Relaxed structures from a DFT study of these cases:
- (ethylcyclopentadienyl)(pyrrolyl)ruthenium adsorbed on Cu2O(100) with 5.6 bridging OH per nm² (a model of copper's native oxide)
- the reaction O-H* + Ru(EtCp)(NC4H4) → O-Ru(EtCp)* + pyrrole (Ru(EtCp)(NC4H4) = (ethylcyclopentadienyl)(pyrrolyl)ruthenium) on Cu2O(100) with 5.6 bridging OH per nm² (a model of copper's native oxide)
- the reaction Ru(EtCp)(NC4H4) → C11H12NRu* + H* (by C-H scission; Ru(EtCp)(NC4H4) = (ethylcyclopentadienyl)(pyrrolyl)ruthenium) on Cu2O(100) with 5.6 bridging OH per nm² (a model of copper's native oxide)
- the reaction O-H* + Ru(EtCp)(NC4H4) → O-Ru(NC4H4)* + EtCpH (Ru(EtCp)(NC4H4) = (ethylcyclopentadienyl)(pyrrolyl)ruthenium) on Cu2O(100) with 5.6 bridging OH per nm² (a model of copper's native oxide)
- the reaction Ru(EtCp)(NC4H4) → Ru(NC4H4)* + EtCp* (Ru(EtCp)(NC4H4) = (ethylcyclopentadienyl)(pyrrolyl)ruthenium) on Cu2O(100) with 5.6 bridging OH per nm² (a model of copper's native oxide)

They can include metastable forms and reference structures, such as a clean host or a free molecule. Learned potentials proposed many of the starting structures, and made any amorphous part.

A slab (Cu64H16O40), relaxed in r2SCAN+rVV10 with the first 56 atoms held:
120
Lattice="11.9648 0 0 0 11.9648 0 0 0 32.5" pbc="T T F"
H 2.984 0.804 6.008
H 8.967 0.816 6.012
H 5.975 3.802 6.002
H 11.955 3.81 6.005
H 2.991 6.791 6.003
H 8.97 6.787 6
H -0.001 9.783 6.015
H 5.982 9.79 6.003
O 5.976 2.989 6.521
O 11.957 2.994 6.521
O 2.989 5.976 6.522
O 8.971 5.975 6.521
O 5.98 8.975 6.521
O 11.962 8.967 6.53
O 2.984 11.954 6.526
O 8.966 11.963 6.525
Cu 1.565 0.014 7.71
Cu 4.402 0.014 7.711
Cu 7.549 0.019 7.712
Cu 10.384 0.017 7.71
Cu 1.411 3.013 7.706
Cu 4.558 3.011 7.706
Cu 7.394 3.013 7.707
Cu 10.54 3.014 7.707
Cu 1.57 6.001 7.706
Cu 4.406 5.999 7.708
Cu 7.552 5.999 7.706
Cu 10.388 6.001 7.708
Cu 1.416 8.988 7.714
Cu 4.563 8.997 7.706
Cu 7.397 8.995 7.708
Cu 10.542 8.988 7.713
O 5.975 0.001 8.656
O 2.984 2.988 8.651
O 8.967 2.99 8.653
O 5.98 5.982 8.652
O 11.962 5.983 8.652
O 2.992 8.972 8.655
O 8.968 8.971 8.656
O 11.957 11.963 8.655
Cu 2.983 1.487 9.714
Cu 5.978 1.505 9.71
Cu 8.969 1.488 9.714
Cu 11.958 1.503 9.708
Cu 2.985 4.491 9.708
Cu 5.98 4.481 9.716
Cu 8.97 4.493 9.71
Cu 11.96 4.482 9.714
Cu 2.989 7.469 9.715
Cu 5.978 7.486 9.708
Cu 8.969 7.469 9.718
Cu 11.961 7.485 9.71
Cu 2.986 10.476 9.71
Cu 5.977 10.464 9.718
Cu 8.969 10.476 9.71
Cu 11.958 10.46 9.715
O 5.981 2.99 10.791
O 11.957 2.99 10.787
O 2.991 5.977 10.79
O 8.974 5.978 10.792
O 5.978 8.971 10.791
O 11.954 8.97 10.794
O 2.983 11.961 10.792
O 8.978 11.962 10.789
Cu 1.485 2.988 11.857
Cu 4.49 2.987 11.865
Cu 7.475 2.989 11.863
Cu 10.473 2.987 11.87
Cu 1.504 5.979 11.868
Cu 4.486 5.973 11.86
Cu 7.485 5.974 11.869
Cu 10.465 5.979 11.867
Cu 1.481 8.968 11.871
Cu 4.486 8.969 11.865
Cu 7.471 8.967 11.862
Cu 10.464 8.968 11.873
Cu 1.497 11.957 11.872
Cu 4.481 11.963 11.858
Cu 7.486 11.962 11.862
Cu 10.466 11.959 11.87
O 5.983 0.006 12.919
O 2.985 2.989 12.92
O 8.973 2.988 12.929
O 0.003 5.98 12.928
O 5.983 5.966 12.928
O 2.985 8.966 12.932
O 8.963 8.969 12.932
O 0 11.958 12.936
Cu 2.994 1.412 13.86
Cu 8.969 1.42 13.88
Cu 0.017 1.569 13.877
Cu 5.994 1.574 13.873
Cu 0.016 4.408 13.875
Cu 5.991 4.395 13.878
Cu 3.004 4.564 13.864
Cu 8.98 4.556 13.881
Cu 3.031 7.395 13.883
Cu 8.965 7.396 13.879
Cu 6.002 7.541 13.869
Cu 11.958 7.55 13.876
Cu 6.004 10.398 13.865
Cu 11.961 10.384 13.879
Cu 3.021 10.539 13.88
Cu 8.952 10.542 13.877
O 6.093 8.972 15.034
O 2.993 0 15.057
O 8.898 0 15.055
O 5.948 2.983 15.07
O 11.96 2.989 15.059
O 3.005 5.973 15.065
O 8.919 5.975 15.059
O 11.92 8.966 15.062
H 3.813 0.033 15.565
H 0.806 2.99 15.583
H 6.756 2.982 15.6
H 3.828 5.94 15.568
H 9.704 5.987 15.619
H 0.757 8.964 15.599
H 5.342 8.976 15.638
H 9.678 11.951 15.623

A slab (Cu64H16O40), relaxed in r2SCAN+rVV10 with the first 56 atoms held:
120
Lattice="11.9648 0 0 0 11.9648 0 0 0 32.5" pbc="T T F"
H 2.984 0.804 6.008
H 8.967 0.816 6.012
H 5.975 3.802 6.002
H 11.955 3.81 6.005
H 2.991 6.791 6.003
H 8.97 6.787 6
H -0.001 9.783 6.015
H 5.982 9.79 6.003
O 5.976 2.989 6.521
O 11.957 2.994 6.521
O 2.989 5.976 6.522
O 8.971 5.975 6.521
O 5.98 8.975 6.521
O 11.962 8.967 6.53
O 2.984 11.954 6.526
O 8.966 11.963 6.525
Cu 1.565 0.014 7.71
Cu 4.402 0.014 7.711
Cu 7.549 0.019 7.712
Cu 10.384 0.017 7.71
Cu 1.411 3.013 7.706
Cu 4.558 3.011 7.706
Cu 7.394 3.013 7.707
Cu 10.54 3.014 7.707
Cu 1.57 6.001 7.706
Cu 4.406 5.999 7.708
Cu 7.552 5.999 7.706
Cu 10.388 6.001 7.708
Cu 1.416 8.988 7.714
Cu 4.563 8.997 7.706
Cu 7.397 8.995 7.708
Cu 10.542 8.988 7.713
O 5.975 0.001 8.656
O 2.984 2.988 8.651
O 8.967 2.99 8.653
O 5.98 5.982 8.652
O 11.962 5.983 8.652
O 2.992 8.972 8.655
O 8.968 8.971 8.656
O 11.957 11.963 8.655
Cu 2.983 1.487 9.714
Cu 5.978 1.505 9.71
Cu 8.969 1.488 9.714
Cu 11.958 1.503 9.708
Cu 2.985 4.491 9.708
Cu 5.98 4.481 9.716
Cu 8.97 4.493 9.71
Cu 11.96 4.482 9.714
Cu 2.989 7.469 9.715
Cu 5.978 7.486 9.708
Cu 8.969 7.469 9.718
Cu 11.961 7.485 9.71
Cu 2.986 10.476 9.71
Cu 5.977 10.464 9.718
Cu 8.969 10.476 9.71
Cu 11.958 10.46 9.715
O -0.001 2.99 10.788
O 5.988 2.99 10.793
O 2.99 5.977 10.788
O 8.969 5.978 10.793
O 5.98 8.971 10.793
O 11.962 8.97 10.792
O 2.962 11.962 10.793
O 8.962 11.962 10.793
Cu 1.488 2.985 11.868
Cu 4.498 2.986 11.87
Cu 7.48 2.989 11.868
Cu 10.48 2.984 11.871
Cu 1.504 5.977 11.868
Cu 4.479 5.975 11.864
Cu 7.482 5.976 11.871
Cu 10.461 5.977 11.866
Cu 1.487 8.969 11.871
Cu 4.494 8.969 11.876
Cu 7.474 8.967 11.865
Cu 10.476 8.971 11.874
Cu 1.475 11.961 11.876
Cu 4.451 11.954 11.869
Cu 7.463 11.959 11.862
Cu 10.443 11.962 11.88
O 2.995 2.982 12.926
O 8.981 2.986 12.933
O 0.001 5.981 12.923
O 5.978 5.976 12.928
O 2.991 8.965 12.932
O 8.974 8.965 12.93
O 5.957 11.954 12.925
O 11.941 11.963 12.942
Cu 2.975 1.411 13.874
Cu 8.905 1.414 13.878
Cu 0.011 1.57 13.887
Cu 5.987 1.564 13.873
Cu 0.023 4.413 13.877
Cu 5.969 4.397 13.865
Cu 2.992 4.555 13.874
Cu 8.98 4.559 13.876
Cu 3.002 7.392 13.878
Cu 8.983 7.393 13.876
Cu 0.005 7.548 13.877
Cu 5.957 7.555 13.865
Cu 5.982 10.379 13.874
Cu 11.96 10.39 13.885
Cu 2.981 10.541 13.875
Cu 8.906 10.538 13.875
O 5.948 2.984 15.061
O 11.942 2.997 15.058
O 2.956 5.972 15.062
O 8.927 5.976 15.063
O 5.947 8.964 15.067
O 11.909 8.964 15.057
O 2.932 11.958 15.061
O 8.891 11.957 15.058
H 0.768 2.992 15.61
H 6.765 3.011 15.575
H 3.757 5.968 15.601
H 9.726 5.975 15.605
H 6.772 8.93 15.568
H 0.731 8.97 15.616
H 3.73 11.959 15.603
H 8.065 11.953 15.557

A slab (C7Cu64H24O40Ru), relaxed in r2SCAN+rVV10 with the first 56 atoms held:
136
Lattice="11.9648 0 0 0 11.9648 0 0 0 32.5" pbc="T T F"
H 2.984 0.804 6.008
H 8.967 0.816 6.012
H 5.975 3.802 6.002
H 11.955 3.81 6.005
H 2.991 6.791 6.003
H 8.97 6.787 6
H -0.001 9.783 6.015
H 5.982 9.79 6.003
O 5.976 2.989 6.521
O 11.957 2.994 6.521
O 2.989 5.976 6.522
O 8.971 5.975 6.521
O 5.98 8.975 6.521
O 11.962 8.967 6.53
O 2.984 11.954 6.526
O 8.966 11.963 6.525
Cu 1.565 0.014 7.71
Cu 4.402 0.014 7.711
Cu 7.549 0.019 7.712
Cu 10.384 0.017 7.71
Cu 1.411 3.013 7.706
Cu 4.558 3.011 7.706
Cu 7.394 3.013 7.707
Cu 10.54 3.014 7.707
Cu 1.57 6.001 7.706
Cu 4.406 5.999 7.708
Cu 7.552 5.999 7.706
Cu 10.388 6.001 7.708
Cu 1.416 8.988 7.714
Cu 4.563 8.997 7.706
Cu 7.397 8.995 7.708
Cu 10.542 8.988 7.713
O 5.975 0.001 8.656
O 2.984 2.988 8.651
O 8.967 2.99 8.653
O 5.98 5.982 8.652
O 11.962 5.983 8.652
O 2.992 8.972 8.655
O 8.968 8.971 8.656
O 11.957 11.963 8.655
Cu 2.983 1.487 9.714
Cu 5.978 1.505 9.71
Cu 8.969 1.488 9.714
Cu 11.958 1.503 9.708
Cu 2.985 4.491 9.708
Cu 5.98 4.481 9.716
Cu 8.97 4.493 9.71
Cu 11.96 4.482 9.714
Cu 2.989 7.469 9.715
Cu 5.978 7.486 9.708
Cu 8.969 7.469 9.718
Cu 11.961 7.485 9.71
Cu 2.986 10.476 9.71
Cu 5.977 10.464 9.718
Cu 8.969 10.476 9.71
Cu 11.958 10.46 9.715
O 0.06 2.989 10.782
O 5.969 2.99 10.786
O 3.013 5.978 10.791
O 8.955 5.977 10.794
O 5.998 8.971 10.794
O 11.949 8.972 10.792
O 2.921 11.961 10.794
O 8.973 11.962 10.79
Cu 7.485 3.024 11.82
Cu 10.53 3.014 11.838
Cu 4.431 11.945 11.842
Cu 7.455 11.946 11.825
Cu 1.445 0 11.9
Cu 10.438 0.006 11.897
Cu 1.542 2.979 11.87
Cu 4.497 2.972 11.882
Cu 1.517 5.978 11.859
Cu 4.499 5.971 11.878
Cu 7.479 5.96 11.891
Cu 10.456 5.962 11.853
Cu 7.488 8.918 11.877
Cu 10.471 8.927 11.883
Cu 1.48 8.971 11.861
Cu 4.5 8.968 11.861
O 9.007 3.024 12.849
O 0.002 5.966 12.9
O 2.989 8.971 12.91
O 5.948 11.933 12.876
O 11.916 0.022 12.983
O 3.018 2.97 12.968
O 5.986 5.957 12.965
O 8.983 8.865 12.957
Cu 8.858 1.397 13.71
Cu 8.888 10.476 13.834
Cu 3.034 1.379 13.896
Cu 5.931 1.531 13.851
Cu 0.143 1.587 13.924
Cu 0.16 4.416 13.866
Cu 6 4.376 13.902
Cu 9.011 4.516 13.914
Cu 3.062 4.566 13.879
Cu 8.997 7.301 13.922
Cu 3.031 7.405 13.867
Cu 0.024 7.526 13.863
Cu 6.009 7.539 13.897
Cu 5.986 10.374 13.854
Cu 11.954 10.393 13.893
Cu 3.005 10.528 13.883
O 8.702 11.942 14.868
O 11.94 8.943 15.041
O 5.942 2.939 15.052
O 0.329 3.028 15.075
O 8.992 5.902 15.139
O 3.041 5.992 15.059
O 5.977 8.973 15.064
O 2.999 11.928 15.09
H 1.236 3.044 15.413
H 6.79 2.827 15.529
H 9.821 5.92 15.633
H 3.863 6.005 15.565
H 0.769 8.955 15.59
H 6.791 8.997 15.584
H 3.823 11.917 15.594
Ru 8.718 1.287 16.241
H 10.554 3.429 16.633
H 10.967 11.131 16.588
H 0.118 1.376 17.019
H 7.946 4.016 17.023
C 9.836 2.839 17.183
C 8.456 3.13 17.374
H 0.476 10.95 17.549
C 11.428 11.358 17.552
C 11.467 0.899 17.787
C 10.127 1.56 17.774
C 7.871 2.028 18.066
C 8.897 1.068 18.338
H 6.826 1.93 18.323
H 10.86 10.838 18.326
H 8.76 0.122 18.84
H 11.948 1.114 18.751

A slab (C4Cu64H19NO40Ru), relaxed in r2SCAN+rVV10 with the first 56 atoms held:
129
Lattice="11.9648 0 0 0 11.9648 0 0 0 32.5" pbc="T T F"
H 2.984 0.804 6.008
H 8.967 0.816 6.012
H 5.975 3.802 6.002
H 11.955 3.81 6.005
H 2.991 6.791 6.003
H 8.97 6.787 6
H -0.001 9.783 6.015
H 5.982 9.79 6.003
O 5.976 2.989 6.521
O 11.957 2.994 6.521
O 2.989 5.976 6.522
O 8.971 5.975 6.521
O 5.98 8.975 6.521
O 11.962 8.967 6.53
O 2.984 11.954 6.526
O 8.966 11.963 6.525
Cu 1.565 0.014 7.71
Cu 4.402 0.014 7.711
Cu 7.549 0.019 7.712
Cu 10.384 0.017 7.71
Cu 1.411 3.013 7.706
Cu 4.558 3.011 7.706
Cu 7.394 3.013 7.707
Cu 10.54 3.014 7.707
Cu 1.57 6.001 7.706
Cu 4.406 5.999 7.708
Cu 7.552 5.999 7.706
Cu 10.388 6.001 7.708
Cu 1.416 8.988 7.714
Cu 4.563 8.997 7.706
Cu 7.397 8.995 7.708
Cu 10.542 8.988 7.713
O 5.975 0.001 8.656
O 2.984 2.988 8.651
O 8.967 2.99 8.653
O 5.98 5.982 8.652
O 11.962 5.983 8.652
O 2.992 8.972 8.655
O 8.968 8.971 8.656
O 11.957 11.963 8.655
Cu 2.983 1.487 9.714
Cu 5.978 1.505 9.71
Cu 8.969 1.488 9.714
Cu 11.958 1.503 9.708
Cu 2.985 4.491 9.708
Cu 5.98 4.481 9.716
Cu 8.97 4.493 9.71
Cu 11.96 4.482 9.714
Cu 2.989 7.469 9.715
Cu 5.978 7.486 9.708
Cu 8.969 7.469 9.718
Cu 11.961 7.485 9.71
Cu 2.986 10.476 9.71
Cu 5.977 10.464 9.718
Cu 8.969 10.476 9.71
Cu 11.958 10.46 9.715
O 5.986 2.99 10.794
O 11.957 2.99 10.795
O 2.896 5.977 10.774
O 9.057 5.978 10.783
O 5.981 8.971 10.793
O 11.962 8.97 10.799
O 2.983 11.962 10.794
O 8.974 11.962 10.789
Cu 7.498 2.978 11.845
Cu 4.424 5.976 11.775
Cu 7.527 5.978 11.788
Cu 7.494 8.976 11.842
Cu 7.453 11.958 11.816
Cu 1.481 2.954 11.879
Cu 4.49 2.96 11.866
Cu 10.477 2.961 11.891
Cu 1.456 5.977 11.907
Cu 10.512 5.977 11.9
Cu 1.485 9.002 11.885
Cu 4.489 8.997 11.87
Cu 10.479 8.994 11.89
Cu 1.493 11.96 11.872
Cu 4.466 11.959 11.886
Cu 10.454 11.959 11.878
O 5.97 5.979 12.749
O 2.993 2.936 12.932
O 2.995 9.02 12.941
O 8.97 9.003 12.945
O 5.985 11.957 12.924
O 11.956 11.961 12.931
O 8.971 2.951 12.951
O 0.003 5.979 13.022
Cu 6.022 4.453 13.748
Cu 3.027 4.531 13.842
Cu 3.027 7.423 13.846
Cu 6.021 7.503 13.75
Cu 3.076 1.398 13.934
Cu 8.948 1.39 13.94
Cu 6.071 1.537 13.932
Cu 11.957 1.55 13.902
Cu 0.026 4.384 13.928
Cu 9.003 4.551 13.854
Cu 9.001 7.406 13.853
Cu 0.026 7.573 13.927
Cu 6.069 10.415 13.937
Cu 11.954 10.407 13.902
Cu 3.08 10.561 13.939
Cu 8.947 10.564 13.936
O 6.077 3.09 14.971
O 3.039 5.975 14.997
O 8.988 5.979 15.031
O 6.075 8.863 14.977
O 3.083 -0.001 15.116
O 11.941 2.957 15.096
O 11.938 9 15.095
O 9.076 11.958 15.082
H 6.938 3.111 15.411
H 6.935 8.841 15.42
H 3.862 5.975 15.501
H 9.81 5.98 15.538
H 0.782 2.929 15.627
H 0.778 9.029 15.629
H 3.87 0.004 15.713
Ru 7.297 11.961 15.851
N 5.34 0.006 16.858
H 5.736 2.097 17.034
H 5.708 9.874 17.025
C 6.108 1.101 17.21
C 6.093 10.865 17.205
C 7.326 0.703 17.856
C 7.317 11.243 17.853
H 8.085 1.356 18.259
H 8.067 10.579 18.253

A slab (Cu64H16O40), relaxed in r2SCAN+rVV10 with the first 56 atoms held:
120
Lattice="11.9648 0 0 0 11.9648 0 0 0 32.5" pbc="T T F"
H 2.984 0.804 6.008
H 8.967 0.816 6.012
H 5.975 3.802 6.002
H 11.955 3.81 6.005
H 2.991 6.791 6.003
H 8.97 6.787 6
H -0.001 9.783 6.015
H 5.982 9.79 6.003
O 5.976 2.989 6.521
O 11.957 2.994 6.521
O 2.989 5.976 6.522
O 8.971 5.975 6.521
O 5.98 8.975 6.521
O 11.962 8.967 6.53
O 2.984 11.954 6.526
O 8.966 11.963 6.525
Cu 1.565 0.014 7.71
Cu 4.402 0.014 7.711
Cu 7.549 0.019 7.712
Cu 10.384 0.017 7.71
Cu 1.411 3.013 7.706
Cu 4.558 3.011 7.706
Cu 7.394 3.013 7.707
Cu 10.54 3.014 7.707
Cu 1.57 6.001 7.706
Cu 4.406 5.999 7.708
Cu 7.552 5.999 7.706
Cu 10.388 6.001 7.708
Cu 1.416 8.988 7.714
Cu 4.563 8.997 7.706
Cu 7.397 8.995 7.708
Cu 10.542 8.988 7.713
O 5.975 0.001 8.656
O 2.984 2.988 8.651
O 8.967 2.99 8.653
O 5.98 5.982 8.652
O 11.962 5.983 8.652
O 2.992 8.972 8.655
O 8.968 8.971 8.656
O 11.957 11.963 8.655
Cu 2.983 1.487 9.714
Cu 5.978 1.505 9.71
Cu 8.969 1.488 9.714
Cu 11.958 1.503 9.708
Cu 2.985 4.491 9.708
Cu 5.98 4.481 9.716
Cu 8.97 4.493 9.71
Cu 11.96 4.482 9.714
Cu 2.989 7.469 9.715
Cu 5.978 7.486 9.708
Cu 8.969 7.469 9.718
Cu 11.961 7.485 9.71
Cu 2.986 10.476 9.71
Cu 5.977 10.464 9.718
Cu 8.969 10.476 9.71
Cu 11.958 10.46 9.715
O 5.979 2.99 10.793
O 11.951 2.99 10.789
O 2.988 5.977 10.79
O 8.975 5.977 10.791
O 0.001 8.97 10.79
O 5.979 8.971 10.79
O 2.988 11.962 10.792
O 8.973 11.962 10.789
Cu 1.477 2.986 11.865
Cu 4.48 2.986 11.859
Cu 7.467 2.986 11.873
Cu 10.462 2.985 11.87
Cu 1.502 5.975 11.869
Cu 4.485 5.982 11.858
Cu 7.486 5.976 11.869
Cu 10.467 5.974 11.867
Cu 1.492 8.967 11.862
Cu 4.492 8.967 11.869
Cu 7.475 8.968 11.86
Cu 10.478 8.967 11.866
Cu 1.501 11.959 11.87
Cu 4.485 11.953 11.86
Cu 7.486 11.958 11.869
Cu 10.464 11.961 11.866
O 2.979 2.984 12.927
O 8.964 2.984 12.936
O 0.003 5.974 12.93
O 5.984 5.985 12.925
O 2.989 8.965 12.928
O 8.977 8.967 12.921
O 5.984 11.949 12.926
O 0.001 11.959 12.929
Cu 3.022 1.413 13.878
Cu 8.972 1.411 13.881
Cu 0.006 1.567 13.875
Cu 5.974 1.559 13.869
Cu 0.005 4.401 13.876
Cu 5.972 4.41 13.869
Cu 3.03 4.555 13.879
Cu 8.973 4.557 13.88
Cu 3.009 7.388 13.867
Cu 8.988 7.4 13.874
Cu 0.018 7.547 13.875
Cu 6.007 7.555 13.877
Cu 0.017 10.386 13.875
Cu 6.007 10.379 13.877
Cu 3.003 10.543 13.866
Cu 8.988 10.534 13.874
O 6.008 2.985 15.043
O 11.938 2.984 15.06
O 3.015 5.976 15.063
O 8.938 5.983 15.054
O 5.975 8.967 15.069
O 11.957 8.967 15.058
O 8.937 11.95 15.055
O 3.006 11.956 15.061
H 0.778 2.984 15.591
H 5.209 2.984 15.584
H 3.843 6.008 15.56
H 9.73 5.975 15.605
H 0.801 8.967 15.585
H 6.785 8.967 15.594
H 3.832 11.926 15.56
H 9.73 11.958 15.605

A slab (C11Cu64H29NO40Ru), relaxed in r2SCAN+rVV10 with the first 56 atoms held:
146
Lattice="11.9648 0 0 0 11.9648 0 0 0 32.5" pbc="T T F"
H 2.984 0.804 6.008
H 8.967 0.816 6.012
H 5.975 3.802 6.002
H 11.955 3.81 6.005
H 2.991 6.791 6.003
H 8.97 6.787 6
H 5.982 9.79 6.003
H 11.963 9.783 6.015
O 5.976 2.989 6.521
O 11.957 2.994 6.521
O 2.989 5.976 6.522
O 8.971 5.975 6.521
O 5.98 8.975 6.521
O 11.962 8.967 6.53
O 2.984 11.954 6.526
O 8.966 11.963 6.525
Cu 1.565 0.014 7.71
Cu 4.402 0.014 7.711
Cu 7.549 0.019 7.711
Cu 10.384 0.017 7.71
Cu 1.411 3.013 7.706
Cu 4.558 3.011 7.706
Cu 7.394 3.013 7.707
Cu 10.54 3.014 7.707
Cu 1.57 6.001 7.707
Cu 4.406 5.999 7.708
Cu 7.552 5.999 7.706
Cu 10.388 6.001 7.708
Cu 1.416 8.988 7.714
Cu 4.563 8.997 7.707
Cu 7.397 8.995 7.708
Cu 10.542 8.988 7.713
O 5.975 0.001 8.656
O 2.984 2.989 8.651
O 8.967 2.991 8.653
O 5.98 5.982 8.652
O 11.962 5.983 8.652
O 2.992 8.972 8.655
O 8.968 8.971 8.656
O 11.957 11.963 8.655
Cu 2.983 1.487 9.713
Cu 5.978 1.505 9.71
Cu 8.969 1.488 9.714
Cu 11.959 1.503 9.708
Cu 2.985 4.491 9.708
Cu 5.98 4.481 9.716
Cu 8.97 4.493 9.71
Cu 11.96 4.482 9.714
Cu 2.989 7.469 9.715
Cu 5.978 7.486 9.708
Cu 8.969 7.469 9.718
Cu 11.961 7.485 9.71
Cu 2.986 10.476 9.71
Cu 5.977 10.463 9.717
Cu 8.969 10.476 9.71
Cu 11.958 10.46 9.715
O 9.155 0.001 10.795
O 5.911 2.993 10.797
O 11.906 2.99 10.789
O 2.996 5.977 10.785
O 8.943 5.976 10.795
O 0.028 8.969 10.774
O 5.871 8.969 10.776
O 2.998 11.959 10.798
Cu 4.561 0.013 11.787
Cu 7.622 0.019 11.803
Cu 1.441 2.97 11.843
Cu 10.373 3.002 11.798
Cu 10.461 5.952 11.83
Cu 10.47 8.949 11.788
Cu 7.398 8.976 11.784
Cu 10.62 0.063 11.949
Cu 4.402 2.955 11.87
Cu 7.394 2.991 11.89
Cu 1.506 5.916 11.855
Cu 4.466 5.969 11.889
Cu 7.448 5.963 11.866
Cu 4.41 8.942 11.894
Cu 1.474 8.968 11.898
Cu 1.559 0.019 11.955
O 6.099 0.033 12.814
O 8.934 8.946 12.781
O 2.895 2.903 12.947
O 8.921 3.002 12.94
O 11.96 5.881 12.898
O 5.966 5.979 12.951
O 2.933 8.937 12.997
O 0.119 0.079 13.087
Cu 11.824 10.317 13.743
Cu 9.053 10.51 13.731
Cu 11.738 4.312 13.817
Cu 2.947 4.505 13.846
Cu 8.926 7.407 13.768
Cu 11.866 7.45 13.835
Cu 6.113 10.436 13.804
Cu 3.238 1.333 13.859
Cu 8.94 1.415 13.868
Cu 6.003 1.559 13.853
Cu 5.895 4.402 13.884
Cu 8.879 4.563 13.915
Cu 2.942 7.355 13.912
Cu 6.052 7.571 13.865
Cu 3.329 10.497 13.867
Cu 0.83 0.405 14.847
O 11.512 2.843 14.892
O 11.646 8.89 14.941
O 3.92 11.908 14.875
O 9.169 11.892 14.947
O 5.807 2.971 15.019
O 2.883 5.911 15.048
O 8.899 6.053 15.017
O 6.13 9.019 15.005
H 10.085 11.932 15.264
H 0.331 2.644 15.428
H 9.745 6.055 15.485
H 6.965 9.004 15.488
H 3.671 5.888 15.606
H 0.411 9.009 15.566
H 6.518 3.049 15.7
Ru 9.733 2.982 15.831
H 3.482 11.867 15.753
H 2.659 3.131 15.979
C 1.04 0.778 16.828
H 8.001 0.965 16.817
H 11.391 11.143 16.774
N 7.871 3.105 16.898
C 0.474 11.401 16.864
H 0.439 1.663 17.021
H 4.31 1.601 17.071
C 8.488 1.883 17.106
C 2.845 3.156 17.059
H 3.589 3.934 17.239
C 2.396 0.668 17.309
C 8.775 4.06 17.341
H 8.523 5.107 17.284
C 1.481 10.526 17.276
H 1.385 9.455 17.414
C 3.346 1.806 17.55
C 2.648 11.282 17.546
H 1.918 3.457 17.554
C 9.759 2.039 17.751
C 9.947 3.446 17.899
H 3.594 10.874 17.881
H 10.422 1.247 18.065
H 10.783 3.954 18.353
H 3.558 1.872 18.624
